Relaxed point defects in Sr2NbCu3O6 (P63/mcm)

Each is one defect in a periodic cell, named by the atoms that it adds and removes. Nearby atoms may have rearranged, and its site needn't be the most stable one. Unless it was free, the lattice is the bulk crystal's, which may come from another functional.

One interstitial Nb atom (Cu18Nb7O36Sr12, charge +4, atomic moments summing to 0.8 μB), loosely relaxed in r2SCAN:
73
Lattice="9.3078 5.3739 0 0 10.7477 0 0 0 11.4963" pbc="T T T"
Sr 0.006 7.158 0.047
Sr 0.064 3.552 0.167
Sr 3.097 9.009 0.172
Sr 6.162 14.282 0.17
Sr 6.212 7.153 0.378
O 2.42 3.53 1.126
O 4.719 5.318 1.11
O 2.278 6.721 1.076
O 8.547 6.786 1.108
O 5.367 9.365 1.108
O 7.799 10.778 1.072
O 1.939 11.067 1.121
O 4.956 12.25 1.124
O 8.559 14.72 1.077
Nb 3.105 12.534 1.554
Cu 2.342 3.966 2.932
Cu 4.71 5.306 2.921
Cu 2.286 6.717 2.883
Cu 8.563 6.784 2.919
Cu 5.363 9.381 2.919
Cu 1.603 10.78 2.93
Cu 7.791 10.767 2.88
Cu 5.37 12.095 2.932
Cu 8.556 14.737 2.885
O 2.203 3.937 4.717
O 4.81 5.322 4.715
O 2.276 6.826 4.685
O 8.497 6.855 4.714
O 5.328 9.278 4.712
O 1.695 10.663 4.715
O 7.898 10.723 4.681
O 5.428 12.233 4.716
O 8.459 14.657 4.685
Sr 6.211 7.152 5.646
Sr 3.109 12.526 5.552
Sr 0.006 7.154 5.729
Sr 0.015 3.577 5.799
Nb 3.113 5.391 5.834
Sr 3.101 8.946 5.798
Nb 6.234 10.717 5.83
Sr 6.213 14.308 5.804
Nb 9.288 16.1 5.832
O 0.929 1.485 6.832
O 3.942 3.815 6.835
O 4.458 10.783 6.834
O 1.399 5.4 6.888
O 7.556 5.388 6.857
O 4.01 6.874 6.86
O 0.831 9.239 6.886
O 7.071 9.199 6.854
O 7.099 12.196 6.887
Cu 0.401 1.345 8.571
Cu 4.071 4.347 8.574
Cu 4.859 10.393 8.571
Cu 1.51 5.334 8.688
Cu 7.512 5.39 8.656
Cu 4.032 6.913 8.66
Cu 7.098 9.149 8.652
Cu 0.83 9.369 8.686
Cu 6.98 12.137 8.687
Sr 3.114 12.519 9.543
O 0.791 1.544 10.371
O 4.056 3.908 10.374
O 4.479 10.632 10.369
O 1.405 5.275 10.508
O 7.403 5.376 10.476
O 4.075 7.013 10.478
O 7.156 9.07 10.472
O 0.935 9.311 10.506
O 6.978 12.257 10.507
Nb 9.149 5.411 11.287
Nb 3.227 5.485 11.288
Nb 6.258 10.567 11.283

O in place of one Sr atom (Cu18Nb6O37Sr11, charge -2), loosely relaxed in r2SCAN:
72
Lattice="9.3078 5.3739 0 0 10.7477 0 0 0 11.4963" pbc="T T T"
Nb 3.268 5.405 0.016
Nb 0.054 10.568 0.01
Sr 6.492 7.233 0.094
Nb 6.103 10.851 0.12
Sr 6.269 14.254 0.104
O 8.548 14.362 1.035
O 5.07 5.437 1.058
O 2.345 6.875 1.082
O 5.294 9.273 1.082
O 1.788 10.633 1.081
O 5.046 12.294 1.082
O 2.532 4.022 1.17
O 8.543 6.504 1.182
O 7.565 11.44 1.319
Cu 4.883 5.406 2.845
Cu 8.557 14.519 2.836
Cu 2.474 3.946 2.945
Cu 2.363 6.878 2.892
Cu 5.308 9.38 2.882
Cu 1.762 10.636 2.891
Cu 5.193 12.256 2.877
Cu 8.495 6.619 2.951
Cu 7.673 11.131 3.044
O 2.323 3.861 4.738
O 4.81 5.398 4.656
O 8.447 6.843 4.732
O 2.313 6.874 4.709
O 5.326 9.301 4.688
O 1.749 10.716 4.707
O 5.328 12.214 4.679
O 8.526 14.647 4.65
O 7.976 10.773 4.775
Sr 0.048 3.575 5.625
Sr 6.237 14.339 5.583
Sr 0.042 7.179 5.732
Sr 6.222 7.164 5.683
Nb 3.154 5.379 5.819
Sr 3.135 8.957 5.786
Nb 0.024 10.722 5.801
Nb 6.212 10.768 5.78
Sr 3.136 12.534 5.77
O 7.134 9.21 6.703
O 0.895 1.531 6.754
O 4.077 3.879 6.816
O 7.573 5.32 6.805
O 1.367 5.363 6.757
O 4.029 6.873 6.848
O 0.888 9.235 6.845
O 7.062 12.323 6.773
O 4.515 10.747 6.869
Cu 0.859 1.24 8.532
Cu 1.663 5.441 8.534
Cu 6.841 9.439 8.45
Cu 4.094 3.947 8.631
Cu 7.64 5.263 8.623
Cu 6.963 12.203 8.577
Cu 4.114 6.824 8.666
Cu 0.856 9.167 8.658
Cu 4.468 10.826 8.683
O 6.512 9.274 10.203
O 0.882 1.115 10.303
O 1.743 5.48 10.309
O 4.092 3.873 10.433
O 7.615 5.26 10.431
O 0.875 8.968 10.446
O 6.971 12.167 10.366
O 4.254 6.907 10.468
O 4.337 10.916 10.475
O 7.672 9.498 11.142
Sr 0.039 6.832 11.436
Sr 3.153 8.925 11.378
Sr 2.855 1.916 11.47

O in place of one Cu atom (Cu17Nb6O37Sr12, charge +1), loosely relaxed in r2SCAN:
72
Lattice="9.3078 5.3739 0 0 10.7477 0 0 0 11.4963" pbc="T T T"
Sr 3.049 12.484 0.05
Sr 6.114 3.537 0.204
Sr 9.246 8.91 0.249
Sr 3.009 8.896 0.258
O 4.739 5.424 1.047
O 8.273 6.722 1.013
O 8.436 14.634 1.011
O 2.257 3.832 1.115
O 2.115 6.708 1.082
O 5.365 9.194 1.076
O 7.855 10.801 1.092
O 5.258 12.142 1.107
O 1.52 10.761 1.161
O 1.509 9.694 2.149
Cu 8.342 6.753 2.82
Cu 8.983 14.772 2.756
Cu 2.386 3.973 2.916
Cu 4.724 5.499 2.852
Cu 2.189 6.675 2.887
Cu 5.568 9.271 2.87
Cu 7.83 10.858 2.899
Cu 5.329 12.118 2.914
O 8.456 6.892 4.619
O 8.721 14.653 4.552
O 2.403 3.894 4.721
O 4.877 5.513 4.654
O 2.238 6.857 4.682
O 5.525 9.278 4.672
O 7.98 10.897 4.701
O 5.323 12.236 4.716
O 1.832 10.986 4.764
Sr 3.168 9.041 5.475
Sr 6.318 14.39 5.497
Sr 0.063 3.647 5.584
Nb 0.199 10.846 5.648
Nb 3.193 5.435 5.79
Nb 6.262 10.796 5.798
Sr 0.077 7.231 5.912
Sr 6.297 7.207 5.891
Sr 3.189 1.864 6.001
O 7.658 5.304 6.731
O 4.166 4.019 6.844
O 1.457 5.344 6.831
O 3.965 6.998 6.801
O 1.011 9.346 6.789
O 7.211 9.35 6.846
O 7.059 12.351 6.825
O 0.803 1.629 6.864
O 4.548 10.68 6.857
Cu 7.655 5.257 8.52
Cu 1.47 5.271 8.637
Cu 3.815 6.849 8.6
Cu 0.867 9.409 8.589
Cu 6.931 12.221 8.627
Cu 0.703 1.462 8.667
Cu 4.048 4.028 8.658
Cu 7.136 9.402 8.655
Cu 4.572 10.639 8.67
O 7.405 5.248 10.323
O 1.277 5.225 10.439
O 3.8 6.879 10.413
O 0.857 9.241 10.405
O 6.951 12.259 10.438
O 0.812 1.501 10.495
O 3.953 3.806 10.46
O 7.107 9.247 10.459
O 4.396 10.64 10.484
Nb 9.114 5.339 11.266
Nb 3.025 5.316 11.428
Sr 6.101 7.154 11.363
Sr 9.259 12.498 11.397
Nb 6.157 10.711 11.459

O in place of one Cu atom (Cu17Nb6O37Sr12, charge -1), loosely relaxed in r2SCAN:
72
Lattice="9.3078 5.3739 0 0 10.7477 0 0 0 11.4963" pbc="T T T"
Sr 0.001 7.153 0.015
Sr 3.067 12.466 0.074
Sr 3.048 8.906 0.186
Sr 9.283 8.901 0.205
Sr 6.164 14.293 0.2
O 4.786 5.418 1.021
O 8.3 6.777 1.011
O 5.396 9.197 1.043
O 8.456 14.647 1.029
O 2.285 3.829 1.092
O 2.2 6.7 1.07
O 1.567 10.725 1.129
O 7.891 10.775 1.104
O 5.305 12.149 1.113
O 1.666 9.577 2.083
Cu 4.745 5.506 2.83
Cu 8.342 6.79 2.825
Cu 5.511 9.266 2.846
Cu 9.024 14.695 2.835
Cu 2.379 3.938 2.901
Cu 2.183 6.731 2.876
Cu 7.859 10.842 2.913
Cu 5.327 12.134 2.923
O 4.853 5.514 4.646
O 8.401 6.916 4.634
O 8.623 14.627 4.649
O 2.36 3.875 4.713
O 2.169 6.866 4.68
O 5.477 9.28 4.658
O 7.964 10.9 4.721
O 1.775 11.004 4.744
O 5.273 12.257 4.731
Sr 3.102 9.054 5.43
Sr 6.288 3.659 5.545
Nb 0.124 0.077 5.61
Sr 0.034 3.624 5.616
Nb 3.147 5.437 5.73
Nb 6.225 10.801 5.763
Sr 6.256 7.207 5.908
Sr 3.118 1.857 6.037
Sr 0.04 7.246 5.965
O 4.109 4.033 6.837
O 1.431 5.339 6.826
O 7.612 5.342 6.755
O 3.914 7.004 6.767
O 1.006 9.358 6.784
O 7.16 9.352 6.831
O 4.514 10.673 6.839
O 7.011 12.339 6.84
O 0.765 1.615 6.868
Cu 7.631 5.298 8.55
Cu 1.452 5.27 8.632
Cu 3.822 6.866 8.575
Cu 0.897 9.382 8.583
Cu 7.122 9.39 8.637
Cu 0.717 1.469 8.674
Cu 4.032 4.012 8.652
Cu 4.567 10.653 8.657
Cu 6.959 12.242 8.653
O 1.3 5.262 10.439
O 7.439 5.257 10.358
O 3.855 6.864 10.39
O 0.861 9.216 10.395
O 7.132 9.253 10.442
O 0.846 1.495 10.499
O 3.984 3.783 10.457
O 4.44 10.678 10.47
O 7.029 12.269 10.467
Sr 6.15 7.143 11.349
Nb 3.066 5.316 11.408
Nb 9.161 5.311 11.351
Nb 6.199 10.722 11.455

O in place of one Nb atom (Cu18Nb5O37Sr12, charge -1, atomic moments summing to 1.9 μB), loosely relaxed in r2SCAN:
72
Lattice="9.3078 5.3739 0 0 10.7477 0 0 0 11.4963" pbc="T T T"
O 8.547 5.086 0.041
Sr 6.333 7.082 0.09
Nb 6.169 10.715 0.053
O 2.22 6.846 1.032
O 8.18 14.705 0.962
O 2.262 3.886 1.074
O 4.798 5.335 1.09
O 5.384 9.212 1.105
O 7.902 10.902 1.063
O 5.219 12.163 1.106
O 2.105 10.56 1.227
O 8.199 7.59 1.424
Cu 8.406 15.019 2.746
Cu 2.312 6.805 2.828
Cu 2.28 3.95 2.876
Cu 4.769 5.367 2.897
Cu 5.442 9.244 2.916
Cu 1.723 10.675 2.898
Cu 7.819 10.742 2.858
Cu 5.333 12.133 2.908
Cu 8.319 7.087 3.055
O 2.284 6.858 4.633
O 8.429 14.743 4.551
O 2.234 3.898 4.687
O 4.84 5.416 4.712
O 5.404 9.214 4.733
O 7.893 10.68 4.667
O 1.71 10.783 4.689
O 5.374 12.219 4.715
O 8.376 6.858 4.826
Sr 9.295 12.537 5.49
Sr 3.117 8.954 5.649
Sr 3.124 12.545 5.701
Sr 6.221 14.332 5.698
Sr 0.012 3.582 5.774
Nb 3.095 5.39 5.769
Nb 6.223 10.73 5.83
Nb 9.306 16.103 5.788
Sr 6.199 7.144 5.925
O 0.849 9.15 6.669
O 0.913 1.469 6.789
O 3.985 3.874 6.773
O 1.339 5.435 6.763
O 3.912 6.898 6.835
O 4.455 10.729 6.797
O 7.142 12.256 6.783
O 7.646 5.271 6.925
O 7.109 9.249 6.866
Cu 0.962 9.087 8.463
Cu 0.781 1.467 8.59
Cu 3.871 3.926 8.582
Cu 1.442 5.459 8.58
Cu 3.92 6.778 8.644
Cu 4.576 10.752 8.607
Cu 7.022 12.165 8.6
Cu 7.961 5.129 8.73
Cu 7.025 9.345 8.672
O 1.257 8.769 10.122
O 0.846 1.882 10.264
O 3.842 3.827 10.384
O 1.387 5.456 10.391
O 4.098 6.768 10.438
O 4.5 10.771 10.409
O 7.015 12.219 10.411
O 7.48 5.105 10.499
O 7.016 9.241 10.467
Sr 3.177 8.893 11.435
Sr 9.297 12.674 11.424
Sr 2.888 1.68 11.468
Nb 3.075 5.365 11.466
Sr 9.294 9.069 11.492
Sr 5.947 14.178 11.495

O in place of one Nb atom (Cu18Nb5O37Sr12, charge -3), loosely relaxed in r2SCAN:
72
Lattice="9.3078 5.3739 0 0 10.7477 0 0 0 11.4963" pbc="T T T"
Sr 6.408 7.049 0.019
Sr 3.205 8.87 0.025
Nb 6.198 10.72 0.024
Sr 0.012 3.666 0.134
Sr 5.949 14.174 0.146
O 2.185 6.8 1.036
O 7.93 10.98 1.035
O 8.221 14.663 1.002
O 2.341 3.87 1.122
O 4.816 5.384 1.12
O 5.47 9.204 1.097
O 5.208 12.113 1.119
O 2.065 10.505 1.216
O 8.195 7.441 1.387
Cu 8.614 15.225 2.742
Cu 2.239 6.766 2.829
Cu 7.82 10.805 2.83
Cu 2.347 3.925 2.925
Cu 4.747 5.44 2.925
Cu 5.51 9.238 2.911
Cu 1.766 10.705 2.913
Cu 5.242 12.071 2.92
Cu 8.271 7.033 3.061
O 8.371 14.679 4.524
O 2.191 6.874 4.635
O 7.907 10.743 4.645
O 2.247 3.849 4.742
O 4.833 5.498 4.747
O 5.392 9.154 4.73
O 1.767 10.906 4.716
O 5.242 12.253 4.725
O 8.206 6.939 4.863
Nb 9.277 5.407 5.584
Sr 3.066 8.988 5.606
Sr 6.194 3.62 5.68
Nb 3.064 5.417 5.733
Nb 6.18 10.74 5.687
Sr 9.249 12.577 5.655
Sr 9.281 8.964 5.76
Sr 3.074 1.823 5.984
Sr 6.168 7.153 6.148
O 0.802 9.266 6.615
O 0.771 1.474 6.775
O 3.997 3.975 6.831
O 1.318 5.421 6.768
O 3.8 6.941 6.849
O 4.467 10.679 6.794
O 7.032 12.257 6.767
O 7.634 5.255 6.873
O 7.082 9.35 6.86
Cu 1.081 8.903 8.351
Cu 0.805 1.742 8.559
Cu 3.91 3.973 8.642
Cu 1.42 5.423 8.587
Cu 4.543 10.696 8.604
Cu 6.968 12.214 8.589
Cu 7.898 5.063 8.668
Cu 3.793 6.862 8.673
Cu 7.088 9.38 8.666
O 1.581 8.434 9.936
O 0.903 2.036 10.259
O 3.914 3.8 10.436
O 1.402 5.385 10.403
O 4.521 10.73 10.404
O 6.983 12.268 10.401
O 7.521 4.98 10.461
O 4.136 6.738 10.453
O 7.081 9.256 10.458
Sr 0.028 7.37 11.269
Nb 3.083 5.352 11.434
O 8.714 15.487 11.365
Sr 2.832 12.36 11.477

O in place of one Nb atom (Cu18Nb5O37Sr12, charge -5), loosely relaxed in r2SCAN:
72
Lattice="9.3078 5.3739 0 0 10.7477 0 0 0 11.4963" pbc="T T T"
Nb 6.154 10.578 0.106
Sr 6.286 6.868 0.236
Sr 9.234 12.587 0.229
Sr 2.89 12.227 0.3
O 4.798 5.024 1.123
O 2.326 6.705 1.138
O 5.291 9.019 1.063
O 7.903 10.557 1.097
O 5.303 11.963 1.13
O 2.115 3.743 1.176
O 2.128 10.128 1.207
O 8.292 7.282 1.304
O 7.545 13.665 1.593
Cu 5.135 9.327 2.842
Cu 6.284 12.838 2.836
Cu 2.072 4.068 2.946
Cu 4.757 5.137 2.917
Cu 2.417 6.958 2.932
Cu 1.956 10.383 2.923
Cu 7.931 10.576 2.918
Cu 8.491 7.348 3.022
Cu 8.091 14.476 3.066
O 5.52 12.471 4.542
O 4.803 5.383 4.731
O 5.164 9.529 4.653
O 1.781 10.803 4.686
O 8.035 10.805 4.741
O 8.464 14.958 4.748
O 2.08 4.221 4.767
O 2.37 7.137 4.77
O 8.618 7.316 4.829
Sr 3.152 2.017 5.331
Sr 6.206 7.375 5.392
Sr 0.05 7.411 5.63
Nb 6.21 10.957 5.629
Nb 0.079 0.308 5.738
Nb 3.101 5.559 5.888
Sr 6.259 3.79 5.978
Sr 3.099 9.195 6.127
Sr 0.008 3.826 6.247
O 1.149 1.706 6.727
O 7.559 5.799 6.716
O 3.887 3.942 6.842
O 4.158 7.023 6.824
O 6.882 9.388 6.777
O 4.524 11.159 6.757
O 7.18 12.379 6.785
O 0.713 9.599 6.911
O 1.463 5.716 7.004
Cu 1.273 1.73 8.534
Cu 7.319 5.659 8.485
Cu 3.722 3.676 8.65
Cu 4.195 6.668 8.625
Cu 0.74 8.982 8.608
Cu 6.806 9.173 8.591
Cu 4.532 10.99 8.585
Cu 7.188 12.092 8.595
Cu 1.415 6.552 8.701
O 1.316 7.961 9.968
O 8.194 14.718 10.047
O 7.212 5.175 10.212
O 1.185 1.734 10.258
O 1.4 5.265 10.45
O 4.11 6.495 10.425
O 6.865 8.98 10.386
O 4.473 10.703 10.374
O 7.122 11.875 10.391
O 3.784 3.58 10.463
Sr 3.176 8.716 11.215
Sr 6.09 14.035 11.229
Sr 9.238 8.797 11.282
Nb 2.998 5.146 11.473

O in place of one Nb atom (Cu18Nb5O37Sr12, charge -2, atomic moments summing to 1 μB), loosely relaxed in r2SCAN:
72
Lattice="9.3078 5.3739 0 0 10.7477 0 0 0 11.4963" pbc="T T T"
Sr 3.204 8.824 0.237
Sr 0.029 3.661 0.356
Sr 5.97 14.166 0.384
O 2.111 6.704 1.044
O 7.919 11.015 1.033
O 8.354 14.55 0.975
O 2.442 3.79 1.111
O 4.82 5.478 1.119
O 5.545 9.145 1.079
O 5.154 12.028 1.114
O 2.117 10.644 1.229
O 8.113 7.299 1.338
Cu 8.641 15.076 2.734
Cu 2.099 6.675 2.844
Cu 7.824 10.979 2.836
Cu 2.462 3.84 2.918
Cu 4.783 5.603 2.926
Cu 5.636 9.129 2.896
Cu 1.773 10.884 2.908
Cu 5.12 12.029 2.92
Cu 8.108 6.963 3.027
O 8.484 14.702 4.547
O 7.857 10.924 4.648
O 2.362 3.851 4.73
O 4.794 5.615 4.749
O 2.089 6.811 4.651
O 5.5 9.177 4.713
O 1.701 11.039 4.713
O 5.164 12.21 4.726
O 8.146 6.867 4.831
Sr 3.084 9.006 5.336
Sr 9.269 9 5.438
Sr 6.165 3.647 5.463
Nb 9.266 5.433 5.687
Nb 3.059 5.438 5.803
Nb 6.173 10.773 5.77
Sr 9.249 12.604 5.891
Sr 3.068 1.844 6.095
Sr 6.161 7.195 6.228
O 0.944 9.357 6.649
O 0.679 1.62 6.786
O 4.083 4.028 6.848
O 1.285 5.296 6.776
O 3.723 7.043 6.826
O 7.198 9.399 6.844
O 4.424 10.589 6.778
O 6.923 12.368 6.785
O 7.624 5.195 6.902
Cu 1.283 8.979 8.373
Cu 0.631 1.821 8.574
Cu 1.415 5.212 8.589
Cu 4.538 10.533 8.59
Cu 6.824 12.314 8.601
Cu 4.061 4.028 8.665
Cu 7.804 4.937 8.691
Cu 3.617 6.97 8.663
Cu 7.241 9.447 8.657
O 1.69 8.48 9.974
O 0.791 2.076 10.27
O 1.409 5.269 10.4
O 4.061 6.752 10.425
O 7.197 9.3 10.449
O 4.514 10.591 10.396
O 6.886 12.306 10.41
O 4.034 3.802 10.459
O 7.515 4.849 10.497
Sr 0.012 7.274 11.109
Sr 6.406 7.056 11.312
Sr 2.888 12.354 11.311
O 8.759 15.404 11.337
Nb 3.109 5.33 11.435
Nb 6.192 10.703 11.489

O in place of one Nb atom (Cu18Nb5O37Sr12, charge -4, atomic moments summing to 1 μB), loosely relaxed in r2SCAN:
72
Lattice="9.3078 5.3739 0 0 10.7477 0 0 0 11.4963" pbc="T T T"
Nb 6.146 10.655 0.048
Sr 9.247 12.594 0.133
Sr 6.253 7.026 0.27
Sr 2.933 12.306 0.279
O 5.239 9.146 1.018
O 7.905 10.623 1.009
O 2.137 3.84 1.122
O 4.796 5.133 1.091
O 2.308 6.805 1.087
O 5.329 12.062 1.082
O 2.224 10.258 1.286
O 8.225 7.495 1.375
O 7.631 13.648 1.614
Cu 5.116 9.333 2.823
Cu 7.925 10.543 2.836
Cu 6.329 12.765 2.793
Cu 2.065 4.071 2.917
Cu 4.74 5.181 2.889
Cu 2.413 6.952 2.906
Cu 1.963 10.381 3.007
Cu 8.488 7.37 3.081
Cu 8.179 14.382 3.128
O 5.502 12.363 4.478
O 5.162 9.406 4.644
O 2.079 4.122 4.745
O 4.803 5.329 4.699
O 2.372 7.038 4.749
O 8.024 10.711 4.68
O 1.731 10.654 4.798
O 8.51 14.856 4.822
O 8.654 7.102 4.862
Sr 3.132 1.903 5.317
Sr 6.221 7.271 5.393
Sr 0.063 7.302 5.648
Nb 6.206 10.862 5.567
Nb 0.079 0.165 5.905
Sr 6.236 3.672 5.873
Nb 3.104 5.471 5.852
Sr 0.019 3.731 6.176
Sr 3.124 9.073 6.158
O 6.905 9.301 6.739
O 4.529 11.066 6.722
O 7.164 12.281 6.732
O 1.157 1.62 6.787
O 3.91 3.852 6.793
O 7.496 5.638 6.773
O 4.173 6.911 6.818
O 1.485 5.631 7.003
O 0.769 9.409 7.076
Cu 7.12 12.11 8.549
Cu 1.044 1.476 8.594
Cu 3.848 3.767 8.61
Cu 7.446 5.64 8.561
Cu 1.432 6.597 8.648
Cu 4.166 6.695 8.626
Cu 6.826 9.19 8.56
Cu 4.558 10.979 8.552
Cu 0.183 9.515 8.89
O 1.237 8.131 9.675
O 1.108 1.618 10.318
O 7.396 5.305 10.34
O 4.461 10.758 10.339
O 7.091 12.038 10.347
O 3.835 3.701 10.42
O 1.411 5.367 10.393
O 4.104 6.641 10.427
O 6.894 9.063 10.354
O 8.431 14.952 10.442
Sr 3.088 8.845 11.163
Sr 9.252 8.842 11.252
Sr 6.123 14.141 11.314
Nb 3.007 5.248 11.443

Sr in place of one O atom (Cu18Nb6O35Sr13, charge +2), loosely relaxed in r2SCAN:
72
Lattice="9.3078 5.3739 0 0 10.7477 0 0 0 11.4963" pbc="T T T"
Nb 2.995 5.437 0.037
Sr 3.052 1.902 0.072
Nb 6.125 10.817 0.067
Sr 9.203 12.594 0.105
Sr 6.055 7.26 0.288
O 8.221 14.814 0.931
O 2.03 4.005 1.041
O 4.764 5.281 1.03
O 8.436 6.894 0.961
O 5.34 12.375 1.039
O 5.077 9.378 1.086
O 7.857 10.699 1.087
O 2.268 7.049 1.16
Cu 8.955 6.838 2.74
Cu 8.278 14.77 2.734
Cu 2.144 3.667 2.843
Cu 4.802 5.185 2.821
Cu 5.055 12.203 2.842
Cu 2.479 6.11 2.866
Cu 5.174 9.479 2.906
Cu 7.84 10.658 2.9
Cu 2.181 11.808 2.851
Sr 1.937 8.878 3.078
O 8.698 14.549 4.487
O 4.899 5.252 4.609
O 8.711 6.836 4.564
O 2.337 6.925 4.623
O 5.385 12.209 4.64
O 2.224 3.841 4.67
O 5.172 9.262 4.709
O 7.974 10.648 4.703
O 1.908 10.559 4.769
Sr 6.281 7.142 5.477
Nb 3.17 5.327 5.669
Nb 0.145 10.72 5.661
Nb 6.213 10.715 5.688
Sr 6.284 14.275 5.742
Sr 0.036 7.093 5.805
Sr 3.171 12.509 5.765
Sr 0.028 3.538 5.913
Sr 3.2 8.915 6.332
O 7.65 5.371 6.638
O 0.939 1.404 6.846
O 4.011 3.862 6.774
O 1.494 5.381 6.811
O 4.15 6.722 6.775
O 6.995 9.166 6.785
O 7.102 12.178 6.799
O 0.789 9.186 6.897
O 4.575 10.832 6.876
Cu 7.603 5.455 8.438
Cu 3.84 3.936 8.576
Cu 1.472 5.496 8.617
Cu 4.103 6.655 8.59
Cu 6.858 9.225 8.603
Cu 7.069 12.159 8.606
Cu 0.879 1.314 8.655
Cu 0.655 9.354 8.695
Cu 4.575 10.939 8.661
O 7.298 5.571 10.232
O 3.734 3.941 10.386
O 1.309 5.588 10.425
O 4.012 6.804 10.402
O 6.834 9.261 10.434
O 4.407 10.933 10.448
O 7.063 12.21 10.417
O 0.893 1.461 10.472
O 0.787 9.351 10.537
Sr 3.158 8.945 10.957
Sr 6.034 3.589 11.201
Nb 8.931 5.483 11.196
Sr 9.207 9.046 11.249

Sr in place of one O atom (Cu18Nb6O35Sr13, charge +4), loosely relaxed in r2SCAN:
72
Lattice="9.3078 5.3739 0 0 10.7477 0 0 0 11.4963" pbc="T T T"
Nb 6.069 10.773 0.055
Sr 3.016 1.879 0.24
Sr 9.208 12.56 0.205
Sr 5.956 7.208 0.369
O 8.391 6.853 0.919
O 8.264 14.822 0.931
O 4.678 5.171 1.035
O 1.937 3.981 1.09
O 2.333 7.071 1.064
O 4.848 9.399 1.137
O 7.815 10.6 1.082
O 5.338 12.339 1.109
Cu 8.526 6.953 2.719
Cu 8.368 14.788 2.734
Cu 4.746 5.094 2.826
Cu 2.443 6.258 2.793
Cu 5.631 9.649 2.838
Cu 2.031 3.803 2.89
Cu 7.938 10.497 2.877
Cu 5.441 12.298 2.918
Sr 2.905 9.056 2.978
Cu 1.442 1.484 3.527
O 2.487 6.987 4.545
O 8.728 6.952 4.528
O 8.548 14.674 4.528
O 4.92 5.184 4.611
O 5.145 9.319 4.629
O 1.907 10.661 4.555
O 2.188 3.79 4.681
O 8.018 10.514 4.686
O 5.51 12.263 4.716
Sr 6.272 7.174 5.387
Sr 0.073 7.103 5.503
Nb 3.201 5.345 5.652
Nb 0.122 10.704 5.665
Nb 6.286 10.694 5.725
Sr 3.266 12.523 5.821
Sr 6.321 14.296 5.921
Sr 0.056 3.554 6.11
Sr 3.236 8.904 6.364
O 7.697 5.513 6.643
O 4.192 6.716 6.747
O 1.018 1.339 6.841
O 3.971 3.897 6.802
O 1.518 5.519 6.755
O 6.949 9.133 6.839
O 0.798 9.191 6.783
O 7.252 12.109 6.8
O 4.627 10.82 6.89
Cu 7.56 5.62 8.442
Cu 3.732 3.863 8.596
Cu 1.45 5.602 8.575
Cu 4.18 6.585 8.558
Cu 0.617 9.292 8.606
Cu 7.172 12.062 8.613
Cu 0.942 1.24 8.664
Cu 6.733 9.116 8.661
Cu 4.564 10.994 8.675
O 7.204 5.543 10.221
O 3.635 3.812 10.407
O 1.275 5.569 10.397
O 4.035 6.677 10.363
O 0.704 9.27 10.445
O 7.036 12.114 10.428
O 0.924 1.358 10.501
O 6.689 9.161 10.493
O 4.344 10.986 10.468
Sr 3.145 8.869 10.699
Nb 8.872 5.418 11.113
Sr 5.984 3.529 11.175
Sr 9.15 8.997 11.162
Nb 2.956 5.391 11.485

Sr in place of one O atom (Cu18Nb6O35Sr13, charge -2, atomic moments summing to 1.5 μB), loosely relaxed in r2SCAN:
72
Lattice="9.3078 5.3739 0 0 10.7477 0 0 0 11.4963" pbc="T T T"
Sr 6.243 3.645 0.117
Nb 3.119 5.491 0.124
Nb 6.238 10.851 0.076
Nb 9.293 5.471 0.248
O 2.262 3.943 1.003
O 4.896 5.553 1.003
O 8.348 7.101 1.033
O 5.42 9.266 1.029
O 8.02 10.887 1.038
O 5.367 12.24 1.084
O 2.196 7.012 1.189
O 8.63 14.543 1.253
Cu 1.967 11.589 2.334
Cu 2.529 3.427 2.808
Cu 7.444 4.428 2.812
Cu 5.062 5.243 2.834
Cu 8.562 6.772 2.83
Cu 5.339 9.262 2.837
Cu 7.957 10.801 2.847
Cu 4.287 12.393 2.757
Cu 2.69 6.213 2.881
Sr 1.024 8.735 2.996
O 5.331 12.105 4.482
O 2.157 3.831 4.627
O 2.144 6.915 4.601
O 8.554 14.501 4.631
O 4.827 5.39 4.675
O 8.528 6.78 4.671
O 5.278 9.147 4.653
O 1.696 10.473 4.67
O 7.985 10.734 4.66
Nb 3.062 5.319 5.58
Nb 6.156 10.739 5.552
Sr 3.06 12.462 5.641
Sr 6.186 14.269 5.572
Nb 0.041 10.642 5.725
Sr 6.239 7.087 5.805
Sr 9.3 8.88 5.815
Sr 3.12 8.9 6.019
Sr 9.255 12.471 6.053
O 3.936 3.836 6.73
O 7.587 5.229 6.818
O 1.397 5.309 6.805
O 3.951 6.772 6.79
O 7.043 9.231 6.754
O 4.499 10.76 6.763
O 6.941 12.206 6.758
O 0.896 1.391 6.853
O 0.853 9.191 6.962
Cu 3.972 4.011 8.562
Cu 1.508 5.392 8.607
Cu 3.853 6.821 8.595
Cu 7.062 9.363 8.563
Cu 4.584 10.773 8.573
Cu 6.94 12.234 8.574
Cu 0.855 1.378 8.686
Cu 7.695 5.244 8.659
Cu 0.862 9.38 8.771
O 4.047 4.071 10.392
O 1.442 5.467 10.41
O 3.892 6.991 10.401
O 7.128 9.395 10.369
O 4.55 10.802 10.382
O 7.026 12.338 10.386
O 0.908 1.525 10.511
O 7.619 5.317 10.484
O 0.984 9.392 10.58
Sr 3.194 1.947 11.233
Sr 6.244 7.234 11.23
Sr 0.009 7.255 11.215
Sr 0.036 3.67 11.419
Sr 3.205 9.05 11.408
